Relaxed surfaces of TiSi2 (P6222)

Miller indices refer to the conventional cell with roughly a = 4.7 Å, c = 6.5 Å. A slab's termination, or an adsorbate's site, needn't be the most stable one. Unless it was free, the lattice is the bulk crystal's, which may come from another functional.

A (10-11) slab (18 Si and 9 Ti atoms), relaxed in PBEsol:
27
Lattice="4.6869 0 0 2.3435 7.694 0 0 0 25.017" pbc="T T F"
Si 1.293 3.907 7.565
Si 2.541 1.872 7.945
Ti 3.673 4.463 8.5
Si 3.663 7.048 8.591
Ti 4.864 1.636 9.016
Ti 6.01 6.292 9.525
Si 1.387 3.773 9.874
Si 2.543 0.841 10.173
Si 3.645 3.063 10.771
Si 3.663 5.598 10.794
Si 0.165 0.089 11.322
Ti 1.334 2.317 11.924
Si 6.061 4.96 11.968
Ti 4.833 7.113 12.509
Si 3.718 1.572 13.049
Ti 3.678 4.215 13.093
Si 2.508 6.443 13.695
Si 1.319 0.934 14.223
Si 1.301 3.469 14.246
Si 4.887 5.691 14.844
Si 3.73 2.759 15.143
Ti 3.667 0.24 15.492
Ti 2.521 4.896 16.001
Si 3.663 7.178 16.426
Ti 1.33 2.07 16.517
Si 4.884 4.66 17.072
Si 3.636 2.625 17.452

A (10-11) slab (18 Si and 9 Ti atoms), relaxed in PBEsol with the first 11 atoms held:
27
Lattice="4.6869 0 0 2.3435 7.694 0 0 0 24.4561" pbc="T T F"
Si 4.687 3.005 10.21
Si 3.487 0.058 10.826
Si 5.831 5.204 10.798
Si 2.343 2.257 11.414
Si 3.543 7.055 11.948
Ti 3.515 4.482 11.961
Ti 4.687 1.56 12.536
Si 1.2 3.76 13.125
Ti 5.859 6.333 13.111
Si 2.343 0.864 13.658
Si 3.487 3.063 14.246
Si 1.92 1.309 7.204
Si 3.521 6.693 7.426
Si 4.631 4.499 8.076
Ti 5.881 6.737 8.475
Si 3.64 1.523 8.672
Ti 2.279 3.677 9.004
Ti 1.151 0.764 9.695
Si 3.47 5.902 9.751
Si 3.49 5.579 14.278
Si 4.712 0.144 14.84
Ti 1.169 2.342 15.43
Si 5.905 4.87 15.456
Ti 4.678 7.101 15.952
Si 3.512 1.648 16.442
Ti 3.589 4.201 16.513
Si 2.313 6.549 16.896

A (0001) slab (12 Si and 6 Ti atoms), relaxed in PBEsol:
18
Lattice="4.6869 0 0 -2.3435 4.059 0 0 0 25.5936" pbc="T T F"
Ti 1.172 2.03 7.333
Si 3.497 0.643 7.403
Si -1.154 3.416 7.403
Si 1.13 0.681 9.542
Ti -1.172 2.03 9.538
Si 1.213 3.378 9.542
Ti 2.343 0 11.695
Si 0.002 1.317 11.718
Si 2.342 2.742 11.718
Si 3.546 0.657 13.876
Ti 1.172 2.03 13.899
Si -1.202 3.402 13.876
Si 1.155 0.638 16.052
Ti -1.172 2.03 16.056
Si 1.189 3.421 16.052
Si 0.038 1.352 18.191
Si 2.305 2.707 18.191
Ti 2.343 0 18.26

A (11-21) slab (30 Si and 15 Ti atoms), relaxed in PBEsol:
45
Lattice="8.043 0 0 3.9461 7.0084 0 0 0 24.3122" pbc="T T F"
Ti 9.106 3.005 7.445
Si 7.687 5.343 7.413
Si 2.209 0.613 7.544
Ti 6.059 3.463 7.753
Si 4.669 5.65 7.779
Si 7.361 1.243 7.868
Ti 4.878 0.526 8.11
Si 3.566 2.825 8.173
Si 10.147 5.175 8.176
Si 1.104 1.414 9.616
Si 7.761 3.782 9.624
Ti 6.405 6.099 9.638
Si 5.982 1.967 9.949
Si 4.672 4.242 9.938
Ti 11.297 6.602 9.891
Si 3.557 1.319 10.269
Ti 2.194 3.613 10.305
Si 8.861 5.952 10.36
Ti 7.748 2.198 11.807
Si 6.418 4.526 11.782
Si 5.001 6.864 11.816
Si 6.019 0.328 12.156
Ti 4.634 2.698 12.156
Si 3.246 5.071 12.156
Si 2.165 2.039 12.531
Si 8.866 4.421 12.496
Ti 7.487 6.747 12.506
Si 7.767 0.61 13.952
Si 6.363 2.959 14.043
Ti 5.033 5.273 14.007
Si 4.609 1.164 14.363
Si 3.269 3.422 14.374
Ti 9.952 5.815 14.421
Si 2.154 0.505 14.689
Ti 8.844 2.823 14.675
Si 7.484 5.143 14.696
Si 5.046 3.691 16.14
Si 3.716 6.118 16.136
Ti 6.406 1.419 16.202
Si 8.509 6.616 16.444
Si 10.087 4.115 16.533
Ti 3.268 1.831 16.559
Si 7.64 3.788 16.768
Si 0.831 1.335 16.899
Ti 6.117 5.96 16.867

A (10-10) slab (36 Si and 18 Ti atoms), relaxed in PBEsol:
54
Lattice="4.6869 0 0 0 13.0724 0 0 0 26.877" pbc="T T F"
Ti 2.343 4.357 7.586
Si 3.532 2.255 8.08
Si 1.154 6.46 8.08
Si 3.296 8.97 8.39
Si 1.391 12.818 8.39
Si 0 10.894 8.684
Si 0 4.357 8.793
Ti 1.208 2.185 9.32
Ti 3.479 6.53 9.32
Ti 3.649 0.047 9.375
Ti 1.038 8.668 9.375
Si 2.343 10.894 10.012
Si 2.343 4.357 10.203
Si 3.527 2.2 10.748
Si 1.16 6.515 10.748
Si 1.257 0.074 10.821
Si 3.43 8.641 10.821
Ti 0 10.894 11.327
Ti 0 4.357 11.486
Si 3.525 0.001 12.048
Si 1.162 8.713 12.048
Si 1.233 2.215 12.074
Si 3.454 6.5 12.074
Si 2.343 10.894 12.671
Si 2.343 4.357 12.82
Ti 1.208 0.009 13.421
Ti 3.479 8.706 13.421
Ti 3.552 2.17 13.456
Ti 1.135 6.545 13.456
Si 0 10.894 14.057
Si 0 4.357 14.206
Si 1.181 2.177 14.829
Si 3.506 6.538 14.829
Si 1.11 8.751 14.803
Si 3.577 13.036 14.803
Ti 2.343 10.894 15.391
Ti 2.343 4.357 15.55
Si 3.6 2.105 16.056
Si 1.087 6.61 16.056
Si 3.504 8.736 16.129
Si 1.183 13.051 16.129
Si 0 10.894 16.674
Si 0 4.357 16.865
Ti 1.305 2.132 17.502
Ti 3.382 6.583 17.502
Ti 1.136 8.721 17.557
Ti 3.551 13.066 17.557
Si 2.343 10.894 18.084
Si 2.343 4.357 18.193
Si 3.735 2.433 18.487
Si 0.952 6.282 18.487
Si 3.498 8.792 18.797
Si 1.189 12.996 18.797
Ti 0 10.894 19.291

A (11-20) slab (60 Si and 30 Ti atoms), relaxed in PBEsol:
90
Lattice="6.5362 0 0 0 16.236 0 0 0 26.4174" pbc="T T F"
Ti 0.009 0.006 7.415
Si 6.165 2.417 7.672
Si 0.368 13.824 7.665
Si 4.368 0.666 8.548
Ti 2.06 2.044 8.532
Si 2.063 4.898 8.528
Si 4.466 11.347 8.521
Ti 4.483 14.199 8.538
Si 2.184 15.577 8.54
Ti 4.262 6.103 8.57
Ti 2.264 10.141 8.578
Si 4.172 3.483 8.666
Si 2.1 7.527 8.697
Si 4.422 8.715 8.691
Si 2.366 12.763 8.666
Ti 6.477 4.039 9.631
Si 6.504 6.712 9.647
Si 0.022 9.518 9.639
Ti 0.06 12.199 9.617
Si 0.029 1.275 9.795
Si 6.525 14.975 9.783
Si 2.19 0.666 10.841
Ti 4.338 2.028 10.862
Si 2.133 3.419 10.897
Si 4.333 4.729 10.934
Ti 2.167 6.103 10.894
Si 4.325 7.453 10.867
Si 2.189 8.786 10.879
Ti 4.354 10.133 10.887
Si 2.199 11.516 10.935
Si 4.41 12.817 10.893
Ti 2.214 14.218 10.859
Si 4.371 15.574 10.85
Si 6.511 5.388 12.022
Ti 6.52 8.117 11.988
Si 0.017 10.85 11.997
Si 0.037 13.485 12.03
Ti 0.02 -0.001 12.075
Si 6.511 2.755 12.057
Si 4.369 0.671 13.239
Ti 2.172 2.027 13.193
Si 4.347 3.392 13.179
Si 2.153 4.72 13.17
Ti 4.339 6.089 13.209
Si 2.153 7.457 13.247
Si 4.347 8.785 13.238
Ti 2.172 10.15 13.224
Si 4.369 11.506 13.178
Si 2.206 12.852 13.185
Ti 4.393 14.207 13.209
Si 2.206 15.561 13.232
Ti 0.02 12.178 14.343
Si 0.017 1.327 14.42
Ti 6.52 4.06 14.429
Si 6.511 6.789 14.395
Si 6.511 9.422 14.36
Si 0.037 14.929 14.387
Si 2.199 0.661 15.483
Ti 4.354 2.044 15.531
Si 2.189 3.391 15.539
Ti 2.167 6.074 15.524
Si 4.333 7.448 15.483
Si 2.133 8.758 15.521
Si 4.41 15.596 15.524
Si 4.325 4.724 15.551
Ti 4.338 10.149 15.556
Si 2.19 11.511 15.576
Si 4.371 12.839 15.567
Ti 2.214 14.195 15.558
Si 0.029 10.902 16.622
Si 6.525 13.438 16.634
Si 0.022 2.659 16.778
Si 6.504 5.465 16.77
Ti 6.477 8.138 16.786
Ti 0.06 16.214 16.8
Si 4.422 3.462 17.726
Si 2.1 4.65 17.721
Ti 2.264 2.036 17.839
Ti 4.262 6.074 17.848
Si 4.172 8.694 17.752
Si 2.366 15.65 17.751
Si 4.466 0.83 17.896
Si 2.063 7.279 17.889
Ti 2.06 10.133 17.885
Si 4.368 11.511 17.869
Si 2.184 12.836 17.878
Ti 4.483 14.214 17.88
Si 6.165 9.76 18.745
Si 0.368 14.589 18.752
Ti 0.009 12.171 19.002

A (21-31) slab (42 Si and 21 Ti atoms), relaxed in PBEsol with the first 24 atoms held:
63
Lattice="8.043 0 0 1.2148 10.3512 0 0 0 24.9599" pbc="T T F"
Si 3.247 5.894 10.604
Ti 7.487 7.592 10.61
Ti 7.765 3 10.859
Ti 4.629 3.584 11.108
Si 0.81 5.322 11.078
Si 1.071 0.732 11.381
Si 6.011 1.274 11.612
Si 2.175 3.014 11.636
Si 3.685 8.772 11.831
Ti 3.541 0.744 12.104
Si 8.559 9.398 12.098
Ti 5.034 6.504 12.352
Ti 1.898 7.088 12.601
Si 6.122 8.826 12.572
Si 6.383 4.236 12.874
Si 3.28 4.778 13.105
Si 7.487 6.518 13.129
Si 7.781 1.924 13.324
Si 4.612 2.55 13.591
Ti 0.81 4.248 13.597
Ti 2.303 10.008 13.846
Ti 5.995 0.24 14.095
Si 2.175 1.978 14.065
Si 3.652 7.74 14.368
Si 4.978 8.607 7.388
Ti 4.825 0.522 7.785
Ti 6.357 6.368 7.926
Si 1.72 8.73 7.9
Ti 3.335 6.848 8.148
Si 7.316 8.677 8.188
Si 7.611 4.11 8.498
Si 4.649 4.678 8.719
Si 0.818 6.334 8.676
Si 1.056 1.834 8.895
Si 6.059 2.281 9.096
Ti 2.164 4.109 9.126
Ti 3.658 9.841 9.311
Ti 7.383 0.044 9.54
Si 3.508 1.8 9.611
Si 5.03 7.588 9.888
Si 1.969 8.091 10.205
Si 6.111 9.853 10.204
Si 6.423 5.274 10.372
Si 8.579 8.281 14.619
Si 4.747 10.004 14.551
Si 5.012 5.419 14.67
Ti 6.115 7.724 15.049
Si 1.915 6.084 15.06
Ti 6.404 3.143 15.314
Si 7.539 5.495 15.579
Ti 3.31 3.742 15.687
Si 7.804 0.855 15.782
Si 4.545 1.436 15.94
Si 0.85 3.148 16.039
Si 2.343 8.892 16.27
Ti 2.176 0.881 16.529
Si 7.322 9.454 16.544
Ti 3.719 6.689 16.812
Si 5.442 4.842 16.937
Si 4.886 9.118 16.872
Ti 8.569 7.292 17.095
Si 1.742 5.115 17.286
Si 6.137 7.117 17.707

A (22-43) slab (60 Si and 30 Ti atoms), relaxed in PBEsol:
90
Lattice="8.118 0 0 4.059 14.843 0 0 0 24.0372" pbc="T T F"
Si 9.679 5.727 7.394
Ti 4.16 5.766 7.4
Si 3.281 8.124 7.383
Si 8.352 2.17 7.545
Ti 6.083 3.305 7.486
Si 6.791 5.734 7.488
Si 8.746 8.014 7.524
Ti 6.059 8.157 7.451
Si 3.364 3.329 7.597
Ti 6.134 0.332 8.436
Si 4.701 10.059 8.416
Si 7.491 10.129 8.417
Ti 10.13 10.141 8.37
Si 5.6 12.494 8.386
Ti 8.191 12.636 8.367
Si 3.532 0.24 8.469
Si 10.76 12.67 8.496
Si 4.616 14.788 8.47
Si 4.729 2.195 9.421
Ti 8.123 4.588 9.375
Ti 2.046 2.124 9.459
Si 2.701 4.659 9.475
Si 5.384 4.655 9.484
Ti 2.027 7.111 9.521
Si 4.711 7.092 9.489
Si 7.467 7.086 9.486
Si 7.398 2.183 9.682
Ti 6.105 9.045 10.422
Si 8.775 9.081 10.389
Ti 4.064 11.53 10.368
Si 6.833 11.545 10.431
Si 9.432 11.528 10.429
Ti 6.099 14.021 10.42
Si 3.404 9.035 10.47
Si 8.793 13.992 10.475
Si 11.525 14.03 10.466
Si 0.689 1.076 11.536
Ti 6.085 1.059 11.53
Si 1.331 3.515 11.53
Ti 4.061 3.515 11.536
Si 3.395 6.014 11.521
Ti 6.073 6 11.545
Si 8.766 5.952 11.532
Si 3.406 1.036 11.562
Si 6.799 3.555 11.598
Si 10.858 10.385 12.439
Si 7.454 7.926 12.516
Ti 10.132 7.94 12.492
Si 4.707 7.988 12.505
Si 5.39 10.424 12.507
Ti 8.12 10.424 12.501
Si 4.748 12.864 12.501
Si 7.465 12.904 12.475
Ti 10.144 12.88 12.507
Si 2.774 2.394 13.606
Si 5.373 2.412 13.608
Ti 2.046 4.894 13.616
Si 4.716 4.858 13.648
Si 7.463 4.905 13.567
Ti 6.099 14.762 13.617
Si 8.793 14.79 13.562
Si 11.525 14.753 13.571
Ti 8.123 2.41 13.669
Si 3.339 11.756 14.355
Ti 6.086 6.829 14.517
Si 8.77 6.848 14.548
Si 3.408 6.854 14.551
Si 6.76 9.28 14.563
Si 9.443 9.285 14.553
Si 8.788 11.745 14.617
Ti 6.105 11.815 14.578
Ti 4.064 9.351 14.662
Si 6.701 1.269 15.541
Si 3.432 3.81 15.62
Si 8.76 3.88 15.621
Ti 10.193 13.607 15.601
Si 7.591 13.699 15.568
Si 4.616 13.995 15.567
Ti 4.132 1.303 15.671
Si 1.541 1.446 15.652
Ti 6.071 3.799 15.667
Si 7.423 10.611 16.44
Si 4.687 5.926 16.514
Si 2.732 8.205 16.549
Si 4.293 11.769 16.493
Ti 2 5.782 16.586
Si 5.62 8.212 16.644
Ti 8.219 8.174 16.637
Ti 10.142 10.634 16.552
Si 7.341 5.815 16.654
